Relaxed structures: Pa-3 RuS2(100) on P4/nmm AgLaOS(001)

1 cell of RuS2(100) on 2 of AgLaOS(001), with [001] along [110]; the film is strained by +2.0% and +2.0% in the plane and −0.5% along its normal. The learned potential PET-MAD placed the film on the substrate, for up to three pairs of terminations. DFT then relaxed up to 6 Å on each side of the interface, with the rest of the substrate held and the rest of the film rigid, and the same atoms of each slab alone.

The interface (8 Ag, 8 La, 8 O, 16 Ru and 40 S atoms), relaxed in r2SCAN+rVV10:
80
Lattice="4.0521 4.0521 0 -4.0521 4.0521 0 0 0 53.76" pbc="T T F"
Ag 0.002 4.048 6.864
Ag 0.002 8.1 6.864
S -0.01 2.021 8.067
S -0.01 6.073 8.067
La -2.028 4.052 9.716
La 2.024 4.052 9.716
O 2.026 2.026 10.933
O -0.001 4.051 10.907
O 4.051 4.051 10.907
O 2.025 6.078 10.933
La 0 2.026 12.162
La 0 6.078 12.162
S -2.026 4.052 13.697
S 2.026 4.052 13.697
Ag 0 0 15.435
Ag -2.026 2.026 15.435
Ag 2.026 2.026 15.435
Ag 0 4.052 15.435
S 0 2.026 17.173
S 0 6.078 17.173
La -2.026 4.052 18.709
La 2.026 4.052 18.709
O 2.014 2.028 19.937
O 4.035 4.049 19.928
O -0.012 4.054 19.937
O 2.008 6.076 19.974
La -0.005 2.025 21.164
La -0.032 6.079 21.191
S -2.159 4.137 22.731
S 1.941 3.911 22.852
Ag -1.978 2.01 23.899
Ag 1.851 1.931 24.315
S 0.294 5.808 25.844
S -0.609 2.694 25.897
Ru -2.66 3.718 26.501
Ru 1.331 3.775 26.494
S -0.633 0.819 27.033
S -1.57 5.8 27.065
S -2.646 2.884 28.591
S 0.5 3.796 28.595
Ru -0.616 1.766 29.228
Ru -0.623 5.827 29.232
S 2.328 3.798 29.856
S -2.648 4.718 29.858
S -0.613 2.686 31.404
S 0.294 5.824 31.4
Ru -2.642 3.8 32.02
Ru 1.409 3.802 32.02
S -0.617 0.866 32.64
S -1.525 5.83 32.637
S -2.644 2.889 34.194
S 0.5 3.803 34.195
Ru -0.614 1.775 34.815
Ru -0.616 5.824 34.813
S 2.322 3.796 35.432
S -2.643 4.708 35.431
S -0.613 2.686 36.991
S 0.294 5.824 36.987
Ru -2.642 3.8 37.607
Ru 1.409 3.802 37.607
S -0.617 0.866 38.227
S -1.525 5.83 38.224
S -2.644 2.889 39.781
S 0.5 3.803 39.782
Ru -0.614 1.775 40.403
Ru -0.616 5.824 40.401
S 2.322 3.796 41.019
S -2.643 4.708 41.018
S -0.618 2.697 42.57
S 0.309 5.82 42.569
Ru -2.647 3.807 43.192
Ru 1.421 3.79 43.192
S -0.631 0.848 43.809
S -1.538 5.809 43.81
S -2.684 2.837 45.405
S 0.452 3.75 45.405
Ru -0.65 1.658 45.865
Ru -0.724 5.784 45.865
S 2.317 3.753 46.536
S -2.685 4.701 46.539

The strained slab of Pa-3 RuS2(100) alone (16 Ru and 32 S atoms), relaxed in r2SCAN+rVV10:
48
Lattice="4.0521 4.0521 0 -4.0521 4.0521 0 0 0 34.56" pbc="T T F"
S -1.243 2.832 6.94
S -0.294 5.934 6.939
Ru -3.273 3.818 7.613
Ru 0.693 3.905 7.613
S 2.797 5.006 8.091
S -2.171 5.923 8.091
S -0.11 3.934 9.674
S 0.809 7.066 9.674
Ru -1.214 1.905 10.301
Ru -1.221 5.962 10.301
S 1.731 3.932 10.93
S -3.246 4.854 10.93
S -1.212 2.823 12.474
S -0.304 5.961 12.47
Ru -3.24 3.938 13.089
Ru 0.811 3.94 13.09
S 2.837 5.056 13.71
S -2.123 5.967 13.707
S -0.098 3.94 15.265
S 0.81 7.079 15.264
Ru -1.212 1.912 15.885
Ru -1.214 5.962 15.883
S 1.724 3.934 16.502
S -3.241 4.845 16.501
S -1.212 2.823 18.061
S -0.304 5.961 18.057
Ru -3.24 3.938 18.677
Ru 0.811 3.94 18.677
S 2.837 5.056 19.297
S -2.123 5.967 19.294
S -0.098 3.94 20.852
S 0.81 7.079 20.851
Ru -1.212 1.912 21.472
Ru -1.214 5.962 21.471
S 1.724 3.934 22.089
S -3.241 4.845 22.088
S -1.217 2.835 23.64
S -0.289 5.957 23.639
Ru -3.245 3.944 24.262
Ru 0.823 3.927 24.262
S 2.822 5.037 24.878
S -2.136 5.947 24.88
S -0.146 3.888 26.475
S 0.769 7.026 26.475
Ru -1.248 1.796 26.935
Ru -1.322 5.922 26.935
S 0.769 0.786 27.608
S 1.719 3.891 27.606
